Relaxed surfaces of GeZr2Al5 (Cmmm)

Miller indices refer to the conventional cell with roughly a = 9.1 Å, b = 5.5 Å, c = 5.5 Å. A slab's termination, or an adsorbate's site, needn't be the most stable one. Unless it was free, the lattice is the bulk crystal's, which may come from another functional.

A (110) slab (15 Al, 3 Ge and 6 Zr atoms), relaxed in PBEsol with the first 8 atoms held:
24
Lattice="5.2878 0 0 0 5.509 0 0 0 26.752" pbc="T T F"
Ge 0 0 12.201
Al 2.644 1.385 12.201
Zr 0 2.755 12.201
Al 2.644 4.124 12.201
Zr 1.433 0 14.551
Al 4.077 1.385 14.551
Al 1.433 2.755 14.551
Al 4.077 4.124 14.551
Ge 2.585 0 7.163
Al 5.065 1.409 7.545
Zr 2.462 2.755 7.469
Al 5.065 4.1 7.545
Al 1.261 1.377 9.818
Al 3.875 2.755 9.829
Al 1.261 4.132 9.818
Zr 3.88 0 9.851
Ge 2.747 0 16.929
Al 0.194 1.377 16.901
Al 0.194 4.132 16.901
Zr 2.865 2.755 16.977
Zr 4.23 0 19.133
Al 1.629 1.325 19.262
Al 4.528 2.755 19.322
Al 1.629 4.184 19.262

A (100) slab (15 Al, 3 Ge and 6 Zr atoms), relaxed in PBEsol with the first 8 atoms held:
24
Lattice="5.5058 0 0 0 5.509 0 0 0 26.2869" pbc="T T F"
Al 1.376 1.385 12.015
Al 4.129 1.385 12.015
Al 1.376 4.124 12.015
Al 4.129 4.124 12.015
Zr 0 0 14.272
Ge 2.753 0 14.272
Al 0 2.755 14.272
Zr 2.753 2.755 14.272
Al 1.38 1.379 7.562
Al 4.126 1.379 7.562
Al 1.38 4.13 7.562
Al 4.126 4.13 7.562
Ge 0 0 9.726
Zr 0 2.755 9.739
Zr 2.753 0 9.751
Al 2.753 2.755 9.817
Al 1.354 1.362 16.554
Al 4.152 1.362 16.554
Al 1.354 4.147 16.554
Al 4.152 4.147 16.554
Al 2.753 2.755 18.572
Zr 2.753 0 18.774
Zr 0 2.755 18.794
Ge 0 0 19.217
